Relaxed structures from a DFT study of interstitial H at the coincidence interface of NiAl(110) with two sheets of graphene

They can include metastable forms and reference structures, such as a clean host or a free molecule. Learned potentials proposed many of the starting structures, and made any amorphous part.

A periodic cell (Al54C80HNi54), relaxed in r2SCAN+rVV10 with the first 58 atoms held:
189
Lattice="8.5725 0 0 0 12.1234 0 -4.1205 0 20.717" pbc="T T T"
C -2.242 1.199 15.523
C -0.816 1.199 15.523
C 2.044 1.199 15.521
C 3.47 1.199 15.521
C -2.959 2.412 15.52
C -0.099 2.412 15.523
C 1.327 2.412 15.523
C 4.187 2.412 15.52
C -2.242 3.624 15.518
C -0.817 3.624 15.521
C 2.045 3.624 15.52
C 3.47 3.624 15.517
C -2.959 4.836 15.518
C -0.098 4.836 15.52
C 1.327 4.836 15.518
C 4.188 4.836 15.517
C -2.242 6.049 15.521
C -0.816 6.049 15.519
C 2.044 6.049 15.517
C 3.47 6.049 15.518
C -2.959 7.262 15.518
C -0.098 7.261 15.52
C 1.327 7.261 15.518
C 4.188 7.262 15.517
C -2.242 8.473 15.518
C -0.817 8.473 15.521
C 2.045 8.473 15.52
C 3.47 8.473 15.517
C -2.959 9.685 15.52
C -0.099 9.686 15.523
C 1.327 9.686 15.523
C 4.187 9.686 15.52
C -2.242 10.898 15.523
C -0.816 10.898 15.523
C 2.044 10.899 15.521
C 3.47 10.899 15.521
C -2.96 12.11 15.522
C -0.098 12.11 15.523
C 1.327 12.11 15.521
C 4.188 12.11 15.52
Al -2.02 2.006 19.077
Al 0.838 2.009 19.075
Al 3.696 2.007 19.075
Al -2.019 6.049 19.073
Al 0.839 6.049 19.079
Al 3.695 6.049 19.073
Al -2.02 10.091 19.077
Al 0.838 10.088 19.075
Al 3.696 10.09 19.075
Ni -3.449 4.03 19.255
Ni -0.593 4.028 19.253
Ni 2.267 4.027 19.254
Ni -3.449 8.068 19.255
Ni -0.593 8.07 19.253
Ni 2.267 8.07 19.254
Ni -3.45 12.11 19.255
Ni -0.588 12.11 19.254
Ni 2.263 12.11 19.255
Al 2.099 4.028 0.449
Al 4.959 4.029 0.449
Al 2.101 12.11 0.448
Al 4.958 12.11 0.45
Al 7.815 12.109 0.449
Ni 0.671 2.007 0.473
Ni 3.53 2.009 0.473
Ni 6.387 2.007 0.473
Al 7.815 4.029 0.45
Ni 0.672 6.049 0.474
Ni 3.528 6.049 0.474
Ni 6.387 6.049 0.475
Al 2.101 8.068 0.451
Al 4.957 8.068 0.45
Al 7.816 8.068 0.452
Ni 0.672 10.089 0.472
Ni 3.53 10.09 0.472
Ni 6.386 10.088 0.472
Al 2.099 2.006 2.483
Al 4.96 2.006 2.483
Al 7.815 2.007 2.481
Ni 0.672 4.028 2.466
Ni 3.529 4.021 2.459
Ni 6.386 4.029 2.466
Al 2.102 6.047 2.486
Al 4.956 6.047 2.486
Al 7.816 6.049 2.484
Ni 0.675 8.068 2.468
Ni 3.529 8.068 2.469
Ni 6.383 8.068 2.467
Al 2.101 10.088 2.481
Al 4.957 10.088 2.481
Al 7.816 10.087 2.481
Ni 0.673 12.109 2.462
Ni 3.529 12.111 2.461
Ni 6.386 12.109 2.463
Ni 0.668 2.008 4.51
Ni 3.529 2.002 4.509
Ni 6.391 2.007 4.511
Al -0.757 4.028 4.497
Al 2.101 4.027 4.494
Al 4.957 4.027 4.494
Ni 0.674 6.048 4.513
Ni 3.529 6.043 4.516
Ni 6.384 6.048 4.513
Al -0.757 8.066 4.492
Al 2.106 8.068 4.505
Al 4.953 8.068 4.505
Ni 0.674 10.087 4.506
Ni 3.529 10.09 4.506
Ni 6.384 10.087 4.506
Al -0.757 12.108 4.489
Al 2.098 12.109 4.492
Al 4.96 12.109 4.492
Al -0.757 2.007 6.531
Al 2.095 2.008 6.517
Al 4.962 2.008 6.518
Ni 0.672 4.027 6.508
Ni 3.53 4.027 6.506
Ni 6.385 4.027 6.509
Al -0.757 6.045 6.527
Al 2.104 6.052 6.531
Al 4.954 6.052 6.53
Ni 0.667 8.066 6.506
Ni 3.53 8.101 6.548
Ni 6.391 8.067 6.506
Al -0.757 10.084 6.511
Al 2.095 10.096 6.525
Al 4.963 10.096 6.525
Ni 0.663 12.106 6.505
Ni 3.529 12.117 6.496
Ni 6.396 12.106 6.505
Ni 0.677 1.999 8.445
Ni 3.527 2.008 8.414
Ni 6.383 2.001 8.444
Ni 0.667 6.035 8.443
Ni 3.532 6.044 8.45
Ni 6.388 6.035 8.44
Ni 0.646 10.08 8.429
Ni 6.415 10.079 8.428
Ni 3.528 10.073 8.472
Al -0.757 4.016 8.624
Al 2.102 4.024 8.62
Al 4.956 4.022 8.624
Al 2.086 8.049 8.617
Al -0.758 8.053 8.63
Al 4.973 8.052 8.621
Al -0.758 12.107 8.634
Al 2.099 12.11 8.596
Al 4.96 12.111 8.593
H 3.534 11.081 9.633
C -1.569 0.05 12.2
C 1.292 0.05 12.202
C 2.717 0.05 12.211
C 5.579 0.05 12.206
C -0.851 1.263 12.193
C 0.574 1.263 12.192
C 3.436 1.263 12.198
C 4.86 1.263 12.198
C -1.57 2.474 12.185
C 1.293 2.475 12.185
C 2.717 2.475 12.186
C 5.579 2.474 12.186
C -0.851 3.687 12.177
C 0.574 3.687 12.178
C 3.435 3.687 12.178
C 4.86 3.687 12.177
C -1.569 4.9 12.176
C 1.292 4.9 12.174
C 2.717 4.9 12.173
C 5.579 4.9 12.176
C -0.85 6.112 12.179
C 0.573 6.112 12.175
C 3.436 6.112 12.175
C 4.86 6.112 12.179
C -1.569 7.324 12.182
C 1.292 7.324 12.182
C 2.717 7.324 12.182
C 5.579 7.324 12.183
C -0.851 8.537 12.188
C 0.574 8.537 12.19
C 3.435 8.537 12.197
C 4.86 8.537 12.192
C -1.57 9.749 12.198
C 1.293 9.749 12.203
C 2.717 9.749 12.214
C 5.579 9.749 12.203
C -0.851 10.961 12.202
C 0.574 10.961 12.203
C 3.436 10.961 12.225
C 4.86 10.961 12.217

A periodic cell (Al54C80HNi54), relaxed in r2SCAN+rVV10 with the first 58 atoms held:
189
Lattice="8.5725 0 0 0 12.1234 0 -4.1205 0 20.717" pbc="T T T"
C -2.242 1.199 15.523
C -0.816 1.199 15.523
C 2.044 1.199 15.521
C 3.47 1.199 15.521
C -2.959 2.412 15.52
C -0.099 2.412 15.523
C 1.327 2.412 15.523
C 4.187 2.412 15.52
C -2.242 3.624 15.518
C -0.817 3.624 15.521
C 2.045 3.624 15.52
C 3.47 3.624 15.517
C -2.959 4.836 15.518
C -0.098 4.836 15.52
C 1.327 4.836 15.518
C 4.188 4.836 15.517
C -2.242 6.049 15.521
C -0.816 6.049 15.519
C 2.044 6.049 15.517
C 3.47 6.049 15.518
C -2.959 7.262 15.518
C -0.098 7.261 15.52
C 1.327 7.261 15.518
C 4.188 7.262 15.517
C -2.242 8.473 15.518
C -0.817 8.473 15.521
C 2.045 8.473 15.52
C 3.47 8.473 15.517
C -2.959 9.685 15.52
C -0.099 9.686 15.523
C 1.327 9.686 15.523
C 4.187 9.686 15.52
C -2.242 10.898 15.523
C -0.816 10.898 15.523
C 2.044 10.899 15.521
C 3.47 10.899 15.521
C -2.96 12.11 15.522
C -0.098 12.11 15.523
C 1.327 12.11 15.521
C 4.188 12.11 15.52
Al -2.02 2.006 19.077
Al 0.838 2.009 19.075
Al 3.696 2.007 19.075
Al -2.019 6.049 19.073
Al 0.839 6.049 19.079
Al 3.695 6.049 19.073
Al -2.02 10.091 19.077
Al 0.838 10.088 19.075
Al 3.696 10.09 19.075
Ni -3.449 4.03 19.255
Ni -0.593 4.028 19.253
Ni 2.267 4.027 19.254
Ni -3.449 8.068 19.255
Ni -0.593 8.07 19.253
Ni 2.267 8.07 19.254
Ni -3.45 12.11 19.255
Ni -0.588 12.11 19.254
Ni 2.263 12.11 19.255
Al 2.102 8.069 0.45
Al 4.958 8.068 0.45
Al 7.814 8.069 0.45
Al 2.101 12.11 0.448
Al 7.815 12.11 0.449
Ni 0.672 2.007 0.472
Ni 3.529 2.008 0.472
Ni 6.387 2.009 0.472
Al 2.1 4.029 0.451
Al 4.958 4.029 0.451
Al 7.816 4.029 0.451
Ni 0.672 6.048 0.474
Ni 3.528 6.048 0.475
Ni 6.388 6.048 0.475
Ni 0.672 10.088 0.473
Ni 3.53 10.089 0.473
Ni 6.386 10.089 0.473
Al 4.958 12.111 0.451
Al 2.1 2.009 2.481
Al 4.958 2.01 2.481
Al 7.816 2.009 2.481
Ni 0.672 4.029 2.469
Ni 3.526 4.029 2.468
Ni 6.39 4.029 2.467
Al 2.099 6.05 2.486
Al 4.958 6.048 2.484
Al 7.818 6.05 2.486
Ni 0.672 8.076 2.459
Ni 3.529 8.068 2.466
Ni 6.387 8.068 2.466
Al 2.102 10.091 2.483
Al 4.958 10.09 2.481
Al 7.814 10.091 2.483
Ni 0.672 12.109 2.46
Ni 3.528 12.111 2.463
Ni 6.388 12.111 2.463
Ni 0.672 2.007 4.506
Ni 3.526 2.01 4.506
Ni 6.39 2.01 4.506
Al -0.752 4.029 4.505
Al 2.095 4.029 4.505
Al 4.958 4.03 4.492
Ni 3.527 6.049 4.513
Ni 6.389 6.049 4.512
Ni 0.672 6.054 4.516
Al -0.756 8.07 4.494
Al 2.1 8.07 4.494
Al 4.958 8.069 4.497
Ni 0.672 10.095 4.509
Ni 3.534 10.089 4.51
Ni 6.383 10.089 4.511
Al -0.759 12.111 4.492
Al 2.103 12.111 4.492
Al 4.958 12.112 4.489
Al -0.762 2 6.526
Al 2.106 2 6.526
Al 4.958 2.012 6.511
Ni 0.671 3.995 6.548
Ni 3.535 4.03 6.507
Ni 6.383 4.03 6.506
Al -0.753 6.045 6.53
Al 2.097 6.044 6.532
Al 4.959 6.051 6.527
Ni 0.672 8.069 6.506
Ni 3.529 8.069 6.508
Ni 6.388 8.069 6.509
Al -0.761 10.088 6.519
Al 2.106 10.088 6.517
Al 4.958 10.089 6.531
Ni 0.672 12.102 6.496
Ni 3.539 12.114 6.505
Ni 6.378 12.114 6.506
Ni 3.556 2.015 8.429
Ni 6.358 2.018 8.428
Ni 3.534 6.061 8.443
Ni 6.386 6.061 8.44
Ni 0.675 10.087 8.415
Ni 3.524 10.097 8.444
Ni 6.39 10.095 8.444
Ni 0.671 2.024 8.473
Ni 0.669 6.053 8.45
Al -0.772 4.045 8.622
Al 2.116 4.046 8.617
Al 4.958 4.043 8.631
Al -0.755 8.075 8.624
Al 2.1 8.071 8.621
Al 4.958 8.079 8.624
Al -0.759 12.108 8.593
Al 2.103 12.109 8.596
Al 4.96 12.112 8.635
H 0.651 1.009 9.631
C -1.536 0.042 12.203
C 1.325 0.042 12.211
C 2.75 0.042 12.2
C 5.611 0.042 12.198
C -0.818 1.255 12.215
C 0.606 1.255 12.222
C 3.469 1.255 12.2
C 4.893 1.255 12.2
C -1.537 2.466 12.2
C 1.325 2.467 12.212
C 2.749 2.467 12.201
C 5.612 2.467 12.197
C -0.818 3.679 12.192
C 0.607 3.679 12.196
C 3.468 3.679 12.19
C 4.893 3.679 12.187
C -1.536 4.892 12.184
C 1.325 4.892 12.184
C 2.75 4.892 12.183
C 5.611 4.892 12.184
C -0.817 6.104 12.181
C 0.606 6.104 12.177
C 3.469 6.104 12.177
C 4.893 6.104 12.181
C -1.536 7.316 12.178
C 1.325 7.316 12.175
C 2.75 7.316 12.175
C 5.612 7.316 12.179
C -0.818 8.529 12.178
C 0.607 8.529 12.179
C 3.468 8.529 12.18
C 4.893 8.529 12.178
C -1.537 9.742 12.185
C 1.326 9.741 12.187
C 2.749 9.741 12.186
C 5.612 9.742 12.185
C -0.818 10.953 12.197
C 0.607 10.953 12.197
C 3.469 10.953 12.192
C 4.893 10.953 12.191

A slab (Al54C80HNi54), relaxed in r2SCAN+rVV10 with the first 58 atoms held:
189
Lattice="8.5725 0 0 0 12.1234 0 0 0 30.2" pbc="T T F"
C 2.044 1.199 9.864
C 3.47 1.199 9.864
C 6.331 1.199 9.865
C 7.757 1.199 9.866
C 1.327 2.412 9.865
C 4.187 2.412 9.863
C 5.614 2.412 9.862
C 8.474 2.412 9.865
C 2.045 3.624 9.863
C 3.47 3.624 9.86
C 6.331 3.624 9.861
C 7.756 3.624 9.864
C 1.327 4.836 9.861
C 4.188 4.836 9.86
C 5.614 4.836 9.861
C 8.475 4.836 9.862
C 2.044 6.049 9.86
C 3.47 6.049 9.861
C 6.331 6.049 9.863
C 7.757 6.049 9.862
C 1.327 7.261 9.861
C 4.188 7.262 9.86
C 5.614 7.262 9.861
C 8.475 7.261 9.862
C 2.045 8.473 9.863
C 3.47 8.473 9.86
C 6.331 8.473 9.861
C 7.756 8.473 9.864
C 1.327 9.686 9.865
C 4.187 9.686 9.863
C 5.614 9.685 9.862
C 8.474 9.686 9.865
C 2.044 10.899 9.864
C 3.47 10.899 9.864
C 6.331 10.898 9.865
C 7.757 10.898 9.866
C 1.327 12.11 9.864
C 4.188 12.11 9.863
C 5.613 12.11 9.865
C 8.475 12.11 9.866
Al 0.838 2.009 13.417
Al 3.696 2.007 13.418
Al 6.553 2.006 13.42
Al 0.839 6.049 13.422
Al 3.695 6.049 13.416
Al 6.554 6.049 13.416
Al 0.838 10.088 13.417
Al 3.696 10.09 13.418
Al 6.553 10.091 13.42
Ni 2.267 4.027 13.597
Ni 5.124 4.03 13.598
Ni 7.98 4.028 13.596
Ni 2.267 8.07 13.597
Ni 5.124 8.068 13.598
Ni 7.98 8.07 13.596
Ni 2.263 12.11 13.598
Ni 5.123 12.11 13.597
Ni 7.985 12.11 13.596
C 0.648 1.206 6.492
C 3.509 1.206 6.492
C 4.934 1.206 6.492
C 7.795 1.206 6.492
C 1.366 2.419 6.491
C 2.791 2.418 6.491
C 5.652 2.419 6.491
C 7.077 2.418 6.491
C 0.647 3.631 6.49
C 3.509 3.631 6.49
C 4.934 3.631 6.49
C 7.795 3.631 6.491
C 1.366 4.843 6.49
C 2.791 4.843 6.49
C 5.652 4.843 6.49
C 7.077 4.843 6.49
C 0.648 6.056 6.489
C 3.509 6.056 6.489
C 4.934 6.056 6.49
C 7.795 6.056 6.49
C 1.366 7.268 6.49
C 2.791 7.268 6.489
C 5.652 7.268 6.49
C 7.077 7.268 6.49
C 0.647 8.48 6.49
C 3.509 8.48 6.49
C 4.934 8.48 6.49
C 7.795 8.48 6.49
C 1.366 9.693 6.491
C 2.791 9.693 6.491
C 5.652 9.693 6.491
C 7.077 9.693 6.491
C 0.648 10.905 6.492
C 3.509 10.905 6.492
C 4.934 10.905 6.492
C 7.795 10.905 6.492
C 1.366 12.117 6.492
C 2.791 12.117 6.492
C 5.652 12.117 6.492
C 7.077 12.117 6.492
Ni 2.266 2.008 15.534
Ni 5.123 2.008 15.534
Ni 7.983 2.008 15.534
Al 0.838 4.029 15.511
Al 3.695 4.029 15.512
Al 6.553 4.028 15.512
Ni 2.267 6.05 15.534
Ni 5.124 6.049 15.534
Ni 7.98 6.049 15.534
Al 0.837 8.069 15.51
Al 3.695 8.069 15.511
Al 6.553 8.07 15.51
Ni 2.266 10.089 15.533
Ni 5.124 10.091 15.534
Ni 7.982 10.09 15.534
Al 0.837 12.111 15.512
Al 3.694 12.111 15.511
Al 6.553 12.111 15.511
Al 0.841 2.009 17.544
Al 3.691 2.009 17.544
Al 6.553 2.009 17.544
Ni 2.266 4.031 17.527
Ni 5.122 4.029 17.527
Ni 7.983 4.029 17.527
Al 0.836 6.05 17.544
Al 3.696 6.05 17.544
Al 6.552 6.05 17.545
Ni 2.266 8.07 17.526
Ni 5.125 8.071 17.519
Ni 7.98 8.071 17.519
Al 0.837 10.091 17.544
Al 3.696 10.091 17.543
Al 6.553 10.091 17.544
Ni 2.266 12.11 17.526
Ni 5.122 12.112 17.525
Ni 7.983 12.112 17.526
Ni 2.266 2.009 19.579
Ni 5.113 2.009 19.562
Ni 7.992 2.01 19.562
Al 0.837 4.029 19.561
Al 3.695 4.029 19.561
Al 6.553 4.029 19.555
Ni 2.266 6.051 19.569
Ni 5.125 6.051 19.572
Ni 7.98 6.051 19.571
Al 0.835 8.07 19.553
Al 3.698 8.071 19.553
Al 6.553 8.07 19.553
Ni 2.266 10.09 19.567
Ni 5.124 10.092 19.571
Ni 7.98 10.092 19.571
Al 0.837 12.112 19.559
Al 3.695 12.112 19.559
Al 6.552 12.112 19.552
Al 6.553 2.008 21.541
Al 0.833 2.008 21.605
Al 3.7 2.008 21.605
Ni 2.266 4.023 21.573
Ni 5.131 4.019 21.582
Ni 7.973 4.019 21.583
Al 0.84 6.045 21.582
Al 3.692 6.045 21.582
Al 6.553 6.058 21.582
Ni 2.266 8.069 21.561
Ni 5.118 8.071 21.573
Ni 7.987 8.071 21.573
Al 0.841 10.095 21.58
Al 3.691 10.095 21.58
Al 6.553 10.081 21.578
Ni 2.266 12.117 21.569
Ni 5.134 12.118 21.579
Ni 7.971 12.118 21.579
Ni 2.266 2.007 23.509
Ni 5.202 2.015 23.526
Ni 7.903 2.014 23.526
Ni 2.266 6.047 23.495
Ni 5.11 6.063 23.495
Ni 7.995 6.063 23.495
Ni 2.266 10.092 23.493
Ni 5.113 10.082 23.492
Ni 7.992 10.081 23.492
Al 0.838 4.025 23.687
Al 3.695 4.025 23.687
Al 6.552 4.099 23.666
Al 0.847 8.071 23.69
Al 3.686 8.072 23.69
Al 6.552 8.071 23.69
Al 6.553 12.043 23.664
Al 0.84 12.113 23.68
Al 3.693 12.113 23.681
H 6.552 1.757 24.489

A slab (Al54C80HNi54), relaxed in r2SCAN+rVV10 with the first 58 atoms held:
189
Lattice="8.5725 0 0 0 12.1234 0 0 0 30.2" pbc="T T F"
C 2.044 1.199 9.864
C 3.47 1.199 9.864
C 6.331 1.199 9.865
C 7.757 1.199 9.866
C 1.327 2.412 9.865
C 4.187 2.412 9.863
C 5.614 2.412 9.862
C 8.474 2.412 9.865
C 2.045 3.624 9.863
C 3.47 3.624 9.86
C 6.331 3.624 9.861
C 7.756 3.624 9.864
C 1.327 4.836 9.861
C 4.188 4.836 9.86
C 5.614 4.836 9.861
C 8.475 4.836 9.862
C 2.044 6.049 9.86
C 3.47 6.049 9.861
C 6.331 6.049 9.863
C 7.757 6.049 9.862
C 1.327 7.261 9.861
C 4.188 7.262 9.86
C 5.614 7.262 9.861
C 8.475 7.261 9.862
C 2.045 8.473 9.863
C 3.47 8.473 9.86
C 6.331 8.473 9.861
C 7.756 8.473 9.864
C 1.327 9.686 9.865
C 4.187 9.686 9.863
C 5.614 9.685 9.862
C 8.474 9.686 9.865
C 2.044 10.899 9.864
C 3.47 10.899 9.864
C 6.331 10.898 9.865
C 7.757 10.898 9.866
C 1.327 12.11 9.864
C 4.188 12.11 9.863
C 5.613 12.11 9.865
C 8.475 12.11 9.866
Al 0.838 2.009 13.417
Al 3.696 2.007 13.418
Al 6.553 2.006 13.42
Al 0.839 6.049 13.422
Al 3.695 6.049 13.416
Al 6.554 6.049 13.416
Al 0.838 10.088 13.417
Al 3.696 10.09 13.418
Al 6.553 10.091 13.42
Ni 2.267 4.027 13.597
Ni 5.124 4.03 13.598
Ni 7.98 4.028 13.596
Ni 2.267 8.07 13.597
Ni 5.124 8.068 13.598
Ni 7.98 8.07 13.596
Ni 2.263 12.11 13.598
Ni 5.123 12.11 13.597
Ni 7.985 12.11 13.596
C 0.658 1.156 6.495
C 3.519 1.156 6.495
C 4.944 1.156 6.495
C 7.806 1.156 6.495
C 1.376 2.369 6.495
C 2.801 2.368 6.494
C 5.663 2.369 6.494
C 7.087 2.368 6.495
C 0.658 3.581 6.494
C 3.519 3.581 6.494
C 4.944 3.581 6.493
C 7.806 3.581 6.494
C 1.376 4.793 6.493
C 2.801 4.793 6.493
C 5.663 4.793 6.493
C 7.087 4.793 6.493
C 0.658 6.005 6.493
C 3.519 6.005 6.493
C 4.944 6.005 6.493
C 7.806 6.005 6.493
C 1.376 7.218 6.493
C 2.801 7.218 6.493
C 5.663 7.218 6.493
C 7.087 7.218 6.493
C 0.658 8.43 6.494
C 3.519 8.43 6.494
C 4.944 8.43 6.493
C 7.806 8.43 6.494
C 1.376 9.643 6.494
C 2.801 9.642 6.494
C 5.663 9.643 6.494
C 7.087 9.642 6.495
C 0.658 10.855 6.495
C 3.519 10.855 6.495
C 4.944 10.855 6.495
C 7.806 10.855 6.495
C 1.376 12.067 6.495
C 2.801 12.067 6.495
C 5.663 12.067 6.495
C 7.087 12.067 6.495
Ni 2.266 2.008 15.534
Ni 5.124 2.007 15.533
Ni 7.982 2.008 15.534
Al 0.837 4.029 15.511
Al 3.695 4.028 15.511
Al 6.552 4.028 15.511
Ni 2.268 6.049 15.534
Ni 5.124 6.049 15.533
Ni 7.979 6.049 15.534
Al 0.837 8.069 15.511
Al 3.695 8.07 15.512
Al 6.552 8.07 15.512
Ni 2.266 10.089 15.534
Ni 5.124 10.091 15.534
Ni 7.982 10.089 15.534
Al 0.837 12.11 15.51
Al 3.695 12.11 15.51
Al 6.553 12.11 15.509
Al 0.837 2.009 17.544
Al 3.694 2.008 17.543
Al 6.553 2.008 17.543
Ni 2.268 4.029 17.525
Ni 5.124 4.027 17.526
Ni 7.979 4.029 17.525
Al 0.837 6.049 17.544
Al 3.699 6.049 17.544
Al 6.549 6.049 17.544
Ni 2.268 8.069 17.527
Ni 5.124 8.072 17.527
Ni 7.98 8.069 17.527
Al 0.838 10.09 17.545
Al 3.694 10.091 17.544
Al 6.554 10.09 17.544
Ni 2.265 12.112 17.519
Ni 5.124 12.11 17.526
Ni 7.982 12.111 17.519
Ni 2.265 2.009 19.571
Ni 5.124 2.007 19.566
Ni 7.982 2.009 19.57
Al 0.838 4.029 19.552
Al 3.694 4.029 19.559
Al 6.553 4.029 19.559
Ni 2.277 6.05 19.561
Ni 5.124 6.049 19.579
Ni 7.971 6.049 19.561
Al 0.838 8.07 19.555
Al 3.695 8.069 19.561
Al 6.553 8.069 19.561
Ni 2.265 10.091 19.571
Ni 5.124 10.091 19.568
Ni 7.983 10.091 19.572
Al 0.838 12.11 19.553
Al 3.692 12.111 19.553
Al 6.555 12.111 19.553
Al 0.838 6.048 21.54
Al 0.838 1.998 21.578
Al 3.699 2.012 21.58
Al 6.549 2.012 21.58
Ni 2.256 4.035 21.579
Ni 5.124 4.034 21.569
Ni 7.992 4.034 21.579
Al 3.69 6.048 21.605
Al 6.557 6.048 21.605
Ni 2.258 8.059 21.583
Ni 5.124 8.063 21.572
Ni 7.989 8.059 21.582
Al 0.837 10.098 21.582
Al 3.698 10.085 21.581
Al 6.55 10.085 21.582
Ni 2.272 12.111 21.573
Ni 5.124 12.109 21.56
Ni 7.975 12.111 21.573
Ni 2.277 1.998 23.492
Ni 5.124 2.009 23.493
Ni 7.971 1.998 23.492
Ni 5.124 6.047 23.509
Ni 2.187 6.054 23.526
Ni 8.06 6.055 23.526
Ni 2.28 10.103 23.495
Ni 5.124 10.087 23.495
Ni 7.968 10.103 23.495
Al 0.838 3.96 23.664
Al 3.697 4.03 23.68
Al 6.55 4.03 23.68
Al 0.837 8.139 23.666
Al 3.696 8.065 23.687
Al 6.552 8.065 23.687
Al 0.837 12.111 23.689
Al 3.704 12.111 23.69
Al 6.543 12.112 23.69
H 0.837 5.795 24.489

A slab (Al54C80HNi54), relaxed in r2SCAN+rVV10 with the first 58 atoms held:
189
Lattice="8.5725 0 0 0 12.1234 0 0 0 30.2" pbc="T T F"
C 2.044 1.199 9.864
C 3.47 1.199 9.864
C 6.331 1.199 9.865
C 7.757 1.199 9.866
C 1.327 2.412 9.865
C 4.187 2.412 9.863
C 5.614 2.412 9.862
C 8.474 2.412 9.865
C 2.045 3.624 9.863
C 3.47 3.624 9.86
C 6.331 3.624 9.861
C 7.756 3.624 9.864
C 1.327 4.836 9.861
C 4.188 4.836 9.86
C 5.614 4.836 9.861
C 8.475 4.836 9.862
C 2.044 6.049 9.86
C 3.47 6.049 9.861
C 6.331 6.049 9.863
C 7.757 6.049 9.862
C 1.327 7.261 9.861
C 4.188 7.262 9.86
C 5.614 7.262 9.861
C 8.475 7.261 9.862
C 2.045 8.473 9.863
C 3.47 8.473 9.86
C 6.331 8.473 9.861
C 7.756 8.473 9.864
C 1.327 9.686 9.865
C 4.187 9.686 9.863
C 5.614 9.685 9.862
C 8.474 9.686 9.865
C 2.044 10.899 9.864
C 3.47 10.899 9.864
C 6.331 10.898 9.865
C 7.757 10.898 9.866
C 1.327 12.11 9.864
C 4.188 12.11 9.863
C 5.613 12.11 9.865
C 8.475 12.11 9.866
Al 0.838 2.009 13.417
Al 3.696 2.007 13.418
Al 6.553 2.006 13.42
Al 0.839 6.049 13.422
Al 3.695 6.049 13.416
Al 6.554 6.049 13.416
Al 0.838 10.088 13.417
Al 3.696 10.09 13.418
Al 6.553 10.091 13.42
Ni 2.267 4.027 13.597
Ni 5.124 4.03 13.598
Ni 7.98 4.028 13.596
Ni 2.267 8.07 13.597
Ni 5.124 8.068 13.598
Ni 7.98 8.07 13.596
Ni 2.263 12.11 13.598
Ni 5.123 12.11 13.597
Ni 7.985 12.11 13.596
C 0.611 1.2 6.499
C 3.472 1.2 6.498
C 4.897 1.2 6.498
C 7.759 1.2 6.499
C 1.329 2.413 6.5
C 2.754 2.413 6.5
C 5.615 2.413 6.5
C 7.04 2.413 6.5
C 0.611 3.625 6.499
C 3.472 3.625 6.498
C 4.897 3.625 6.498
C 7.758 3.625 6.499
C 1.329 4.838 6.495
C 2.754 4.837 6.495
C 5.615 4.838 6.495
C 7.04 4.837 6.495
C 0.611 6.05 6.491
C 3.472 6.05 6.491
C 4.897 6.05 6.491
C 7.759 6.05 6.491
C 1.329 7.262 6.487
C 2.754 7.262 6.487
C 5.615 7.262 6.487
C 7.04 7.262 6.487
C 0.611 8.474 6.486
C 3.472 8.475 6.486
C 4.897 8.474 6.485
C 7.759 8.475 6.486
C 1.329 9.687 6.487
C 2.754 9.687 6.487
C 5.615 9.687 6.487
C 7.04 9.687 6.487
C 0.611 10.899 6.491
C 3.472 10.899 6.49
C 4.897 10.899 6.49
C 7.759 10.899 6.491
C 1.329 12.111 6.495
C 2.754 12.111 6.495
C 5.615 12.111 6.495
C 7.04 12.111 6.495
Ni 2.266 2.008 15.534
Ni 5.124 2.008 15.534
Ni 7.982 2.008 15.534
Al 0.837 4.028 15.512
Al 3.696 4.028 15.512
Al 6.552 4.028 15.512
Ni 2.267 6.048 15.533
Ni 5.124 6.049 15.533
Ni 7.98 6.048 15.533
Al 0.837 8.068 15.511
Al 3.695 8.069 15.51
Al 6.553 8.07 15.51
Ni 2.266 10.09 15.533
Ni 5.124 10.092 15.534
Ni 7.982 10.09 15.532
Al 0.837 12.111 15.512
Al 3.693 12.111 15.51
Al 6.554 12.111 15.509
Al 0.838 2.009 17.544
Al 3.697 2.006 17.545
Al 6.551 2.006 17.545
Ni 2.269 4.027 17.528
Ni 5.124 4.027 17.529
Ni 7.978 4.027 17.528
Al 0.837 6.047 17.544
Al 3.697 6.048 17.544
Al 6.551 6.048 17.544
Ni 2.268 8.067 17.524
Ni 5.124 8.071 17.521
Ni 7.98 8.068 17.523
Al 0.838 10.089 17.541
Al 3.694 10.089 17.543
Al 6.554 10.089 17.543
Ni 2.267 12.111 17.525
Ni 5.124 12.104 17.517
Ni 7.981 12.111 17.525
Al 0.838 8.067 19.549
Ni 2.269 2.007 19.571
Ni 5.124 2 19.572
Ni 7.979 2.006 19.571
Al 0.837 4.026 19.552
Al 3.701 4.027 19.565
Al 6.547 4.027 19.566
Ni 2.271 6.046 19.569
Ni 5.124 6.048 19.57
Ni 7.976 6.046 19.569
Al 3.694 8.068 19.553
Al 6.554 8.068 19.554
Ni 2.263 10.09 19.57
Ni 5.124 10.084 19.568
Ni 7.986 10.09 19.568
Al 0.838 12.111 19.555
Al 3.697 12.109 19.552
Al 6.552 12.109 19.552
Al 0.838 2.005 21.583
Al 3.7 2.012 21.585
Al 6.548 2.013 21.585
Ni 2.262 4.027 21.568
Ni 7.986 4.027 21.568
Ni 5.124 4.062 21.611
Al 0.837 6.044 21.568
Al 3.692 6.056 21.588
Al 6.555 6.057 21.592
Ni 2.259 8.065 21.57
Ni 5.123 8.076 21.563
Ni 7.993 8.066 21.567
Al 0.838 10.09 21.587
Al 3.691 10.092 21.575
Al 6.559 10.091 21.574
Ni 2.268 12.11 21.569
Ni 5.125 12.11 21.567
Ni 7.98 12.11 21.568
Ni 2.265 1.994 23.495
Ni 5.125 2.004 23.502
Ni 7.982 1.996 23.495
Ni 2.232 6.039 23.483
Ni 5.117 6.04 23.548
Ni 8.012 6.041 23.487
Ni 2.271 10.083 23.499
Ni 5.126 10.092 23.468
Ni 7.978 10.084 23.498
Al 0.837 4.011 23.696
Al 3.68 4.009 23.683
Al 6.566 4.014 23.686
Al 0.838 8.069 23.705
Al 3.696 8.072 23.666
Al 6.555 8.07 23.662
Al 0.838 12.101 23.689
Al 3.698 12.106 23.689
Al 6.552 12.106 23.689
H 5.057 7.012 24.743
